Relaxed structures from a DFT study of H at the Σ13 (431)[-111] symmetric tilt grain boundary in bcc Mo

They can include metastable forms and reference structures, such as a clean host or a free molecule. Learned potentials proposed many of the starting structures, and made any amorphous part.

A periodic cell (HMo160), relaxed in r2SCAN with the first 24 atoms held:
161
Lattice="10.9146 0 0 -4.5478 9.2756 0 0 0 25.2111" pbc="T T T"
Mo 1.447 1.663 0.618
Mo 4.175 1.663 0.618
Mo 6.904 1.663 0.618
Mo 9.633 1.663 0.618
Mo -2.049 4.208 0.898
Mo 0.68 4.208 0.898
Mo 3.409 4.208 0.898
Mo 6.138 4.208 0.898
Mo -2.865 6.838 1.715
Mo -0.137 6.838 1.715
Mo 2.592 6.838 1.715
Mo 5.321 6.838 1.715
Mo -0.591 2.2 23.496
Mo 2.138 2.2 23.496
Mo 4.866 2.2 23.496
Mo 7.595 2.2 23.496
Mo -4.323 8.845 24.313
Mo -1.594 8.845 24.313
Mo 1.135 8.845 24.313
Mo 3.864 8.845 24.313
Mo -0.827 6.301 24.593
Mo 1.902 6.301 24.593
Mo 4.63 6.301 24.593
Mo 7.359 6.301 24.593
Mo -3.894 9.242 2.328
Mo -1.166 9.242 2.329
Mo 1.563 9.242 2.328
Mo 4.292 9.242 2.328
Mo -0.268 2.517 2.941
Mo 2.461 2.517 2.941
Mo 5.19 2.517 2.941
Mo 7.918 2.516 2.941
Mo -1.126 4.974 3.455
Mo 1.603 4.975 3.454
Mo 4.332 4.975 3.455
Mo 7.061 4.975 3.455
Mo -2.057 7.477 4.16
Mo 0.672 7.476 4.158
Mo 3.401 7.477 4.159
Mo 6.129 7.476 4.159
Mo 1.577 0.706 4.772
Mo 4.306 0.706 4.772
Mo 7.034 0.705 4.772
Mo 9.763 0.705 4.773
Mo 0.653 3.208 5.374
Mo 3.382 3.209 5.374
Mo 6.111 3.208 5.374
Mo 8.84 3.208 5.374
Mo -0.228 5.694 5.968
Mo 2.502 5.694 5.968
Mo 5.23 5.694 5.968
Mo 7.958 5.693 5.968
Mo -3.891 8.205 6.635
Mo -1.163 8.204 6.634
Mo 1.566 8.205 6.635
Mo 4.296 8.205 6.635
Mo -0.224 1.416 7.227
Mo 2.504 1.416 7.227
Mo 5.232 1.416 7.227
Mo 7.962 1.416 7.227
Mo -1.15 3.919 7.83
Mo 1.579 3.92 7.829
Mo 4.309 3.919 7.83
Mo 7.037 3.92 7.83
Mo -2.061 6.422 8.444
Mo 0.667 6.421 8.445
Mo 3.397 6.421 8.447
Mo 6.125 6.421 8.448
Mo -2.992 8.924 9.146
Mo -0.266 8.924 9.144
Mo 2.469 8.921 9.141
Mo 5.195 8.923 9.146
Mo 0.696 2.109 9.661
Mo 3.421 2.113 9.656
Mo 6.155 2.109 9.658
Mo 8.884 2.11 9.66
Mo -0.225 4.654 10.28
Mo 2.505 4.655 10.279
Mo 5.233 4.656 10.282
Mo 7.961 4.656 10.284
Mo -1.251 7.057 10.89
Mo 1.478 7.052 10.889
Mo 4.207 7.058 10.898
Mo 6.935 7.064 10.894
Mo 5.179 0.397 11.649
Mo 2.469 0.411 11.694
Mo 7.96 0.407 11.678
Mo 10.668 0.413 11.694
Mo -1.011 2.958 11.993
Mo 1.717 2.958 11.991
Mo 4.445 2.956 11.989
Mo 7.174 2.964 11.986
H 6.611 0.38 13.21
Mo -3.273 7.615 13.223
Mo -0.555 7.615 13.222
Mo 2.168 7.617 13.228
Mo 4.919 7.615 13.227
Mo 0.228 5.076 13.492
Mo 2.954 5.078 13.489
Mo 5.68 5.073 13.491
Mo 8.411 5.074 13.489
Mo 1.04 2.442 14.327
Mo 3.766 2.442 14.329
Mo 9.235 2.449 14.336
Mo 6.504 2.452 14.338
Mo 2.068 0.034 14.939
Mo 10.262 0.035 14.941
Mo 4.792 0.034 14.95
Mo 7.55 0.033 14.972
Mo -1.56 6.758 15.549
Mo 1.169 6.757 15.549
Mo 3.899 6.755 15.548
Mo 6.627 6.758 15.549
Mo -0.704 4.303 16.062
Mo 2.024 4.303 16.061
Mo 4.752 4.303 16.06
Mo 7.48 4.302 16.059
Mo 0.23 1.798 16.772
Mo 2.956 1.799 16.77
Mo 5.686 1.798 16.777
Mo 8.419 1.801 16.78
Mo -3.404 8.569 17.383
Mo -0.675 8.57 17.38
Mo 2.054 8.569 17.389
Mo 4.785 8.567 17.388
Mo -2.483 6.067 17.984
Mo 0.245 6.066 17.985
Mo 2.974 6.066 17.984
Mo 5.703 6.065 17.983
Mo -1.604 3.58 18.576
Mo 1.125 3.579 18.576
Mo 3.853 3.579 18.575
Mo 6.582 3.58 18.576
Mo 2.059 1.065 19.246
Mo 4.787 1.065 19.246
Mo 7.516 1.065 19.249
Mo 10.246 1.065 19.248
Mo -1.61 7.853 19.837
Mo 1.118 7.853 19.837
Mo 3.849 7.852 19.838
Mo 6.577 7.853 19.838
Mo -0.688 5.35 20.438
Mo 2.041 5.349 20.438
Mo 4.769 5.349 20.438
Mo 7.497 5.349 20.438
Mo 0.227 2.846 21.054
Mo 2.955 2.846 21.053
Mo 5.683 2.846 21.054
Mo 8.412 2.846 21.054
Mo 1.156 0.341 21.758
Mo 3.884 0.341 21.757
Mo 6.613 0.341 21.758
Mo 9.342 0.341 21.757
Mo -2.536 7.158 22.269
Mo 0.193 7.157 22.27
Mo 2.922 7.158 22.27
Mo 5.65 7.157 22.27
Mo -1.616 4.607 22.884
Mo 1.113 4.606 22.883
Mo 3.841 4.607 22.883
Mo 6.57 4.607 22.883

A periodic cell (HMo160), relaxed in r2SCAN with the first 24 atoms held:
161
Lattice="10.9146 0 0 -4.5478 9.2756 0 0 0 25.2111" pbc="T T T"
Mo 1.447 1.663 0.618
Mo 4.175 1.663 0.618
Mo 6.904 1.663 0.618
Mo 9.633 1.663 0.618
Mo -2.049 4.208 0.898
Mo 0.68 4.208 0.898
Mo 3.409 4.208 0.898
Mo 6.138 4.208 0.898
Mo -2.865 6.838 1.715
Mo -0.137 6.838 1.715
Mo 2.592 6.838 1.715
Mo 5.321 6.838 1.715
Mo -0.591 2.2 23.496
Mo 2.138 2.2 23.496
Mo 4.866 2.2 23.496
Mo 7.595 2.2 23.496
Mo -4.323 8.845 24.313
Mo -1.594 8.845 24.313
Mo 1.135 8.845 24.313
Mo 3.864 8.845 24.313
Mo -0.827 6.301 24.593
Mo 1.902 6.301 24.593
Mo 4.63 6.301 24.593
Mo 7.359 6.301 24.593
Mo -3.894 9.242 2.328
Mo -1.165 9.241 2.328
Mo 1.564 9.241 2.328
Mo 4.293 9.241 2.328
Mo -0.267 2.515 2.941
Mo 2.462 2.515 2.941
Mo 5.191 2.515 2.941
Mo 7.919 2.515 2.941
Mo -1.125 4.973 3.454
Mo 1.604 4.973 3.454
Mo 4.333 4.973 3.454
Mo 7.061 4.973 3.454
Mo -2.055 7.474 4.158
Mo 0.674 7.474 4.158
Mo 3.402 7.474 4.158
Mo 6.131 7.474 4.159
Mo 1.579 0.703 4.771
Mo 4.307 0.702 4.771
Mo 7.036 0.702 4.772
Mo 9.765 0.702 4.772
Mo 0.655 3.205 5.374
Mo 3.384 3.205 5.374
Mo 6.113 3.205 5.374
Mo 8.841 3.205 5.374
Mo -0.225 5.69 5.967
Mo 2.504 5.69 5.968
Mo 5.232 5.689 5.968
Mo 7.96 5.69 5.968
Mo -3.889 8.2 6.634
Mo -1.161 8.2 6.633
Mo 1.57 8.199 6.632
Mo 4.298 8.2 6.633
Mo -0.222 1.411 7.226
Mo 2.506 1.412 7.225
Mo 5.235 1.411 7.226
Mo 7.965 1.411 7.226
Mo -1.147 3.914 7.829
Mo 1.584 3.914 7.83
Mo 4.312 3.914 7.831
Mo 7.04 3.914 7.83
Mo -2.06 6.415 8.443
Mo 0.672 6.413 8.445
Mo 3.401 6.415 8.447
Mo 6.129 6.416 8.446
Mo -2.99 8.918 9.145
Mo -0.259 8.913 9.131
Mo 2.472 8.914 9.138
Mo 5.198 8.918 9.144
Mo 0.697 2.107 9.657
Mo 3.427 2.103 9.659
Mo 6.158 2.102 9.658
Mo 8.886 2.102 9.659
Mo -0.219 4.65 10.279
Mo 2.515 4.644 10.285
Mo 5.235 4.647 10.286
Mo 7.967 4.65 10.279
Mo -1.245 7.054 10.887
Mo 1.487 7.05 10.892
Mo 4.214 7.056 10.895
Mo 6.939 7.053 10.892
Mo 5.215 0.37 11.648
Mo 2.461 0.386 11.662
Mo 7.95 0.406 11.684
Mo 10.664 0.408 11.693
Mo 1.719 2.949 11.994
Mo 4.445 2.942 11.991
Mo -1.009 2.954 11.991
Mo 7.184 2.953 11.988
Mo -3.268 7.617 13.221
Mo -0.548 7.601 13.219
Mo 2.189 7.618 13.224
Mo 4.917 7.619 13.224
H 5.032 1.375 13.412
Mo 0.225 5.075 13.493
Mo 2.949 5.084 13.494
Mo 5.679 5.079 13.487
Mo 8.409 5.07 13.492
Mo 1.03 2.444 14.332
Mo 9.227 2.443 14.329
Mo 6.515 2.462 14.347
Mo 3.728 2.482 14.358
Mo 2.067 0.036 14.942
Mo 4.8 0.036 14.934
Mo 7.537 0.034 14.946
Mo 10.256 0.034 14.942
Mo -1.558 6.765 15.549
Mo 1.167 6.763 15.548
Mo 3.896 6.76 15.549
Mo 6.625 6.761 15.549
Mo -0.709 4.306 16.064
Mo 2.014 4.312 16.07
Mo 4.746 4.31 16.067
Mo 7.479 4.305 16.061
Mo 0.223 1.8 16.774
Mo 2.948 1.8 16.781
Mo 5.681 1.803 16.781
Mo 8.412 1.799 16.776
Mo -3.407 8.571 17.383
Mo -0.679 8.571 17.386
Mo 2.049 8.572 17.382
Mo 4.779 8.571 17.385
Mo -2.487 6.07 17.985
Mo 0.24 6.071 17.986
Mo 2.969 6.07 17.984
Mo 5.7 6.07 17.985
Mo -1.608 3.582 18.576
Mo 1.119 3.583 18.578
Mo 3.848 3.583 18.579
Mo 6.579 3.582 18.578
Mo 2.055 1.067 19.247
Mo 4.783 1.066 19.249
Mo 7.513 1.067 19.247
Mo 10.242 1.067 19.248
Mo -1.613 7.854 19.837
Mo 1.117 7.855 19.837
Mo 3.844 7.856 19.837
Mo 6.574 7.855 19.838
Mo -0.691 5.352 20.44
Mo 2.037 5.352 20.439
Mo 4.766 5.352 20.439
Mo 7.495 5.351 20.438
Mo 0.224 2.847 21.054
Mo 2.953 2.848 21.055
Mo 5.681 2.848 21.054
Mo 8.41 2.847 21.054
Mo 1.154 0.341 21.758
Mo 3.883 0.342 21.757
Mo 6.611 0.342 21.758
Mo 9.34 0.341 21.757
Mo -2.538 7.158 22.27
Mo 0.191 7.158 22.269
Mo 2.92 7.159 22.271
Mo 5.648 7.158 22.27
Mo -1.617 4.607 22.884
Mo 1.111 4.608 22.884
Mo 3.839 4.607 22.883
Mo 6.568 4.607 22.884

A periodic cell (HMo160), relaxed in r2SCAN with the first 24 atoms held:
161
Lattice="10.9146 0 0 -4.5478 9.2756 0 0 0 25.2111" pbc="T T T"
Mo 1.447 1.663 0.618
Mo 4.175 1.663 0.618
Mo 6.904 1.663 0.618
Mo 9.633 1.663 0.618
Mo -2.049 4.208 0.898
Mo 0.68 4.208 0.898
Mo 3.409 4.208 0.898
Mo 6.138 4.208 0.898
Mo -2.865 6.838 1.715
Mo -0.137 6.838 1.715
Mo 2.592 6.838 1.715
Mo 5.321 6.838 1.715
Mo -0.591 2.2 23.496
Mo 2.138 2.2 23.496
Mo 4.866 2.2 23.496
Mo 7.595 2.2 23.496
Mo -4.323 8.845 24.313
Mo -1.594 8.845 24.313
Mo 1.135 8.845 24.313
Mo 3.864 8.845 24.313
Mo -0.827 6.301 24.593
Mo 1.902 6.301 24.593
Mo 4.63 6.301 24.593
Mo 7.359 6.301 24.593
Mo -3.892 9.245 2.327
Mo -1.163 9.244 2.327
Mo 1.565 9.244 2.327
Mo 4.294 9.244 2.327
Mo -0.263 2.521 2.94
Mo 2.466 2.521 2.938
Mo 5.195 2.521 2.938
Mo 7.923 2.521 2.939
Mo -1.121 4.98 3.453
Mo 1.608 4.98 3.452
Mo 4.338 4.98 3.453
Mo 7.066 4.98 3.453
Mo -2.052 7.484 4.157
Mo 0.677 7.484 4.156
Mo 3.406 7.484 4.155
Mo 6.135 7.484 4.156
Mo 1.585 0.714 4.771
Mo 4.314 0.714 4.771
Mo 7.041 0.714 4.77
Mo 9.77 0.713 4.771
Mo 0.661 3.216 5.369
Mo 3.392 3.216 5.37
Mo 6.122 3.217 5.37
Mo 8.849 3.217 5.372
Mo -0.219 5.705 5.964
Mo 2.512 5.706 5.961
Mo 5.242 5.705 5.962
Mo 7.97 5.705 5.965
Mo -3.88 8.218 6.633
Mo -1.153 8.219 6.632
Mo 1.576 8.219 6.631
Mo 4.307 8.22 6.629
Mo -0.212 1.43 7.227
Mo 2.515 1.429 7.225
Mo 5.246 1.429 7.226
Mo 7.975 1.43 7.227
Mo -1.134 3.932 7.83
Mo 1.593 3.933 7.816
Mo 4.33 3.929 7.817
Mo 7.055 3.93 7.827
Mo -2.047 6.439 8.441
Mo 0.676 6.443 8.432
Mo 3.417 6.445 8.426
Mo 6.144 6.44 8.434
Mo -2.98 8.941 9.149
Mo -0.252 8.942 9.148
Mo 2.476 8.941 9.145
Mo 5.206 8.938 9.147
Mo 0.71 2.12 9.662
Mo 3.442 2.117 9.658
Mo 6.173 2.119 9.662
Mo 8.9 2.119 9.666
Mo 2.509 4.688 10.195
Mo -0.213 4.674 10.272
Mo 5.277 4.675 10.25
Mo 7.984 4.673 10.274
Mo -1.238 7.082 10.886
Mo 1.49 7.091 10.879
Mo 4.223 7.085 10.871
Mo 6.949 7.082 10.885
Mo 2.495 0.439 11.721
Mo 5.234 0.431 11.714
Mo 7.954 0.424 11.718
Mo 10.689 0.431 11.72
H 3.099 4.301 11.936
Mo -0.997 2.971 11.996
Mo 1.709 2.967 11.989
Mo 4.488 2.973 11.993
Mo 7.192 2.973 11.992
Mo -3.285 7.596 13.224
Mo -0.554 7.591 13.226
Mo 2.173 7.585 13.229
Mo 4.901 7.582 13.222
Mo 0.185 5.04 13.542
Mo 5.68 5.049 13.541
Mo 8.389 5.053 13.515
Mo 2.917 5.041 13.64
Mo 1.024 2.412 14.326
Mo 3.761 2.412 14.339
Mo 6.487 2.419 14.324
Mo 9.213 2.417 14.326
Mo 2.049 0.014 14.938
Mo 4.779 0.015 14.937
Mo 7.507 0.012 14.934
Mo 10.234 0.01 14.934
Mo -1.579 6.747 15.559
Mo 3.884 6.75 15.567
Mo 6.611 6.743 15.558
Mo 1.144 6.753 15.571
Mo -0.718 4.284 16.069
Mo 2.009 4.285 16.088
Mo 4.748 4.279 16.087
Mo 7.47 4.282 16.072
Mo 0.21 1.778 16.774
Mo 2.938 1.779 16.775
Mo 5.671 1.779 16.771
Mo 8.398 1.78 16.77
Mo -3.422 8.554 17.387
Mo -0.695 8.556 17.389
Mo 2.037 8.557 17.389
Mo 4.765 8.557 17.39
Mo -2.497 6.051 17.989
Mo 0.228 6.053 17.993
Mo 2.959 6.053 17.994
Mo 5.69 6.052 17.993
Mo -1.617 3.564 18.581
Mo 1.111 3.564 18.584
Mo 3.842 3.564 18.584
Mo 6.572 3.564 18.583
Mo 2.047 1.053 19.25
Mo 7.504 1.054 19.25
Mo 10.232 1.052 19.248
Mo 4.776 1.054 19.25
Mo -1.621 7.844 19.841
Mo 1.108 7.844 19.841
Mo 3.837 7.844 19.842
Mo 6.567 7.843 19.841
Mo -0.698 5.341 20.443
Mo 2.031 5.341 20.444
Mo 4.76 5.34 20.443
Mo 7.489 5.34 20.443
Mo 0.22 2.838 21.055
Mo 2.949 2.838 21.057
Mo 5.678 2.838 21.056
Mo 8.407 2.837 21.055
Mo 1.149 0.334 21.76
Mo 3.878 0.335 21.76
Mo 6.607 0.335 21.76
Mo 9.335 0.334 21.76
Mo -2.541 7.153 22.272
Mo 0.187 7.153 22.271
Mo 2.916 7.152 22.271
Mo 5.645 7.152 22.271
Mo -1.619 4.603 22.886
Mo 1.109 4.604 22.885
Mo 3.839 4.604 22.886
Mo 6.568 4.604 22.885

A periodic cell (HMo160), relaxed in r2SCAN with the first 24 atoms held:
161
Lattice="10.9146 0 0 -4.5478 9.2756 0 0 0 25.2111" pbc="T T T"
Mo 1.447 1.663 0.618
Mo 4.175 1.663 0.618
Mo 6.904 1.663 0.618
Mo 9.633 1.663 0.618
Mo -2.049 4.208 0.898
Mo 0.68 4.208 0.898
Mo 3.409 4.208 0.898
Mo 6.138 4.208 0.898
Mo -2.865 6.838 1.715
Mo -0.137 6.838 1.715
Mo 2.592 6.838 1.715
Mo 5.321 6.838 1.715
Mo -0.591 2.2 23.496
Mo 2.138 2.2 23.496
Mo 4.866 2.2 23.496
Mo 7.595 2.2 23.496
Mo -4.323 8.845 24.313
Mo -1.594 8.845 24.313
Mo 1.135 8.845 24.313
Mo 3.864 8.845 24.313
Mo -0.827 6.301 24.593
Mo 1.902 6.301 24.593
Mo 4.63 6.301 24.593
Mo 7.359 6.301 24.593
Mo -3.892 9.243 2.329
Mo -1.164 9.243 2.329
Mo 1.565 9.243 2.329
Mo 4.293 9.243 2.328
Mo -0.264 2.518 2.941
Mo 2.465 2.518 2.941
Mo 5.193 2.518 2.941
Mo 7.922 2.518 2.942
Mo -1.122 4.977 3.455
Mo 1.607 4.977 3.454
Mo 4.336 4.977 3.454
Mo 7.065 4.977 3.455
Mo -2.053 7.48 4.159
Mo 0.676 7.48 4.158
Mo 3.405 7.48 4.158
Mo 6.134 7.48 4.159
Mo 1.583 0.709 4.773
Mo 4.311 0.709 4.773
Mo 7.04 0.708 4.773
Mo 9.769 0.709 4.773
Mo 0.659 3.211 5.374
Mo 3.39 3.212 5.374
Mo 6.119 3.212 5.374
Mo 8.846 3.212 5.375
Mo -0.22 5.699 5.968
Mo 2.51 5.699 5.966
Mo 5.239 5.698 5.966
Mo 7.967 5.698 5.969
Mo -3.882 8.211 6.636
Mo -1.154 8.21 6.636
Mo 1.575 8.212 6.635
Mo 4.303 8.212 6.635
Mo -0.215 1.422 7.229
Mo 2.514 1.421 7.229
Mo 5.243 1.421 7.23
Mo 7.972 1.423 7.229
Mo -1.137 3.926 7.835
Mo 1.592 3.924 7.825
Mo 4.323 3.923 7.826
Mo 7.049 3.925 7.831
Mo -2.05 6.431 8.446
Mo 0.68 6.43 8.438
Mo 3.413 6.433 8.436
Mo 6.138 6.429 8.443
Mo 5.204 8.932 9.149
Mo -2.982 8.932 9.15
Mo -0.255 8.931 9.152
Mo 2.474 8.93 9.152
Mo 0.707 2.113 9.664
Mo 3.437 2.111 9.665
Mo 6.165 2.112 9.664
Mo 8.893 2.113 9.665
Mo 2.542 4.662 10.243
Mo -0.22 4.664 10.266
Mo 5.252 4.665 10.276
Mo 7.972 4.664 10.279
Mo -1.241 7.071 10.89
Mo 1.497 7.079 10.882
Mo 4.228 7.078 10.883
Mo 6.948 7.071 10.893
Mo 2.49 0.429 11.713
Mo 5.216 0.421 11.709
Mo 7.947 0.422 11.711
Mo 10.679 0.426 11.71
Mo -1.015 2.966 11.994
Mo 1.707 2.971 11.989
Mo 4.457 2.965 11.989
Mo 7.18 2.965 11.994
H 1.607 5.013 12.003
Mo -3.28 7.607 13.226
Mo -0.552 7.605 13.228
Mo 2.177 7.612 13.231
Mo 4.907 7.608 13.224
Mo 2.964 5.056 13.526
Mo 5.672 5.063 13.507
Mo 8.388 5.061 13.508
Mo 0.181 5.045 13.557
Mo 1.026 2.422 14.329
Mo 3.755 2.427 14.32
Mo 6.483 2.433 14.325
Mo 9.211 2.426 14.328
Mo 2.057 0.024 14.94
Mo 4.785 0.025 14.936
Mo 7.513 0.025 14.935
Mo 10.242 0.023 14.939
Mo -1.576 6.757 15.558
Mo 1.158 6.753 15.556
Mo 3.887 6.753 15.553
Mo 6.614 6.753 15.553
Mo -0.718 4.294 16.067
Mo 2.018 4.292 16.071
Mo 4.743 4.293 16.065
Mo 7.47 4.295 16.065
Mo 0.215 1.789 16.771
Mo 2.945 1.789 16.769
Mo 5.673 1.789 16.768
Mo 8.402 1.789 16.772
Mo -3.417 8.563 17.386
Mo -0.687 8.563 17.385
Mo 2.041 8.563 17.385
Mo 4.769 8.563 17.385
Mo -2.495 6.059 17.987
Mo 0.234 6.059 17.987
Mo 2.964 6.059 17.987
Mo 5.692 6.059 17.986
Mo -1.614 3.572 18.578
Mo 1.115 3.573 18.577
Mo 3.845 3.572 18.577
Mo 6.572 3.572 18.576
Mo 2.05 1.06 19.247
Mo 4.778 1.06 19.247
Mo 7.506 1.059 19.247
Mo 10.236 1.06 19.247
Mo -1.618 7.849 19.838
Mo 1.111 7.849 19.838
Mo 3.84 7.849 19.838
Mo 6.569 7.848 19.838
Mo -0.695 5.345 20.44
Mo 2.034 5.345 20.439
Mo 4.762 5.345 20.439
Mo 7.49 5.346 20.44
Mo 0.221 2.842 21.055
Mo 2.95 2.843 21.053
Mo 5.679 2.842 21.053
Mo 8.407 2.842 21.053
Mo 1.151 0.338 21.758
Mo 3.88 0.338 21.758
Mo 6.608 0.338 21.758
Mo 9.337 0.338 21.758
Mo -2.54 7.156 22.27
Mo 0.189 7.155 22.27
Mo 2.917 7.155 22.27
Mo 5.646 7.155 22.27
Mo -1.619 4.606 22.884
Mo 1.11 4.606 22.884
Mo 3.839 4.606 22.883
Mo 6.568 4.606 22.883

A periodic cell (HMo160), relaxed in r2SCAN with the first 24 atoms held:
161
Lattice="10.9146 0 0 -4.5478 9.2756 0 0 0 25.2111" pbc="T T T"
Mo 1.447 1.663 0.618
Mo 4.175 1.663 0.618
Mo 6.904 1.663 0.618
Mo 9.633 1.663 0.618
Mo -2.049 4.208 0.898
Mo 0.68 4.208 0.898
Mo 3.409 4.208 0.898
Mo 6.138 4.208 0.898
Mo -2.865 6.838 1.715
Mo -0.137 6.838 1.715
Mo 2.592 6.838 1.715
Mo 5.321 6.838 1.715
Mo -0.591 2.2 23.496
Mo 2.138 2.2 23.496
Mo 4.866 2.2 23.496
Mo 7.595 2.2 23.496
Mo -4.323 8.845 24.313
Mo -1.594 8.845 24.313
Mo 1.135 8.845 24.313
Mo 3.864 8.845 24.313
Mo -0.827 6.301 24.593
Mo 1.902 6.301 24.593
Mo 4.63 6.301 24.593
Mo 7.359 6.301 24.593
Mo -3.894 9.241 2.328
Mo -1.166 9.241 2.328
Mo 1.563 9.241 2.327
Mo 4.292 9.241 2.327
Mo -0.269 2.514 2.94
Mo 2.459 2.515 2.94
Mo 5.189 2.514 2.94
Mo 7.917 2.514 2.941
Mo -1.127 4.971 3.453
Mo 1.602 4.972 3.453
Mo 4.33 4.972 3.453
Mo 7.059 4.971 3.453
Mo -2.058 7.472 4.158
Mo 0.671 7.472 4.157
Mo 3.4 7.473 4.157
Mo 6.128 7.472 4.157
Mo 1.574 0.701 4.769
Mo 4.304 0.701 4.77
Mo 7.033 0.7 4.77
Mo 9.761 0.701 4.77
Mo 0.651 3.203 5.372
Mo 3.38 3.204 5.372
Mo 6.108 3.203 5.372
Mo 8.837 3.203 5.373
Mo -0.23 5.687 5.965
Mo 2.499 5.688 5.966
Mo 5.228 5.688 5.966
Mo 7.955 5.687 5.966
Mo -3.893 8.197 6.631
Mo -1.166 8.197 6.63
Mo 1.565 8.196 6.63
Mo 4.294 8.197 6.63
Mo -0.226 1.408 7.224
Mo 2.5 1.409 7.224
Mo 5.228 1.407 7.222
Mo 7.96 1.408 7.223
Mo -1.153 3.911 7.828
Mo 1.575 3.911 7.828
Mo 4.305 3.913 7.827
Mo 7.034 3.912 7.827
Mo -2.065 6.411 8.443
Mo 0.664 6.411 8.444
Mo 3.395 6.41 8.445
Mo 6.123 6.412 8.446
Mo -2.996 8.913 9.143
Mo -0.268 8.908 9.133
Mo 2.469 8.908 9.131
Mo 5.194 8.912 9.138
Mo 6.148 2.1 9.644
Mo 0.691 2.1 9.658
Mo 3.415 2.104 9.653
Mo 8.879 2.097 9.655
Mo -0.229 4.645 10.28
Mo 2.505 4.646 10.279
Mo 5.232 4.643 10.285
Mo 7.959 4.643 10.281
Mo -1.253 7.045 10.891
Mo 1.486 7.041 10.893
Mo 4.211 7.05 10.894
Mo 6.938 7.051 10.895
Mo 5.165 0.33 11.615
Mo 2.46 0.4 11.68
Mo 7.953 0.381 11.657
Mo 10.657 0.401 11.688
Mo -1.017 2.946 11.99
Mo 7.189 2.932 11.992
Mo 1.71 2.95 11.994
Mo 4.424 2.962 11.992
H 5.728 1.795 12.737
Mo -3.269 7.622 13.223
Mo -0.539 7.622 13.221
Mo 2.191 7.634 13.225
Mo 4.916 7.621 13.226
Mo 0.228 5.079 13.488
Mo 2.952 5.09 13.491
Mo 5.682 5.085 13.491
Mo 8.413 5.079 13.477
Mo 1.036 2.443 14.332
Mo 9.234 2.448 14.337
Mo 3.747 2.455 14.353
Mo 6.521 2.479 14.395
Mo 2.073 0.035 14.944
Mo 10.259 0.039 14.945
Mo 4.801 0.045 14.951
Mo 7.533 0.042 14.954
Mo -1.557 6.764 15.546
Mo 1.169 6.767 15.547
Mo 3.897 6.765 15.55
Mo 6.629 6.764 15.55
Mo -0.704 4.309 16.061
Mo 2.023 4.311 16.064
Mo 4.746 4.317 16.071
Mo 7.482 4.312 16.072
Mo 0.229 1.802 16.775
Mo 2.953 1.802 16.781
Mo 5.68 1.802 16.791
Mo 8.419 1.803 16.784
Mo -3.404 8.572 17.385
Mo -0.674 8.575 17.384
Mo 2.054 8.574 17.387
Mo 4.783 8.573 17.387
Mo -2.482 6.073 17.986
Mo 0.245 6.072 17.985
Mo 2.971 6.073 17.986
Mo 5.702 6.072 17.985
Mo -1.603 3.584 18.578
Mo 1.123 3.584 18.577
Mo 3.85 3.585 18.581
Mo 6.582 3.585 18.582
Mo 2.058 1.068 19.249
Mo 4.787 1.068 19.25
Mo 7.516 1.068 19.252
Mo 10.246 1.068 19.25
Mo -1.61 7.855 19.838
Mo 1.118 7.855 19.839
Mo 3.847 7.856 19.839
Mo 6.576 7.857 19.839
Mo -0.689 5.353 20.44
Mo 2.039 5.353 20.44
Mo 4.768 5.353 20.44
Mo 7.497 5.353 20.44
Mo 0.226 2.849 21.055
Mo 2.954 2.849 21.055
Mo 5.683 2.849 21.056
Mo 8.412 2.849 21.056
Mo 1.156 0.342 21.758
Mo 3.884 0.342 21.759
Mo 6.613 0.342 21.759
Mo 9.342 0.342 21.759
Mo -2.536 7.159 22.271
Mo 0.192 7.158 22.27
Mo 2.921 7.159 22.271
Mo 5.649 7.159 22.271
Mo -1.616 4.607 22.884
Mo 1.112 4.608 22.884
Mo 3.84 4.608 22.884
Mo 6.569 4.608 22.884
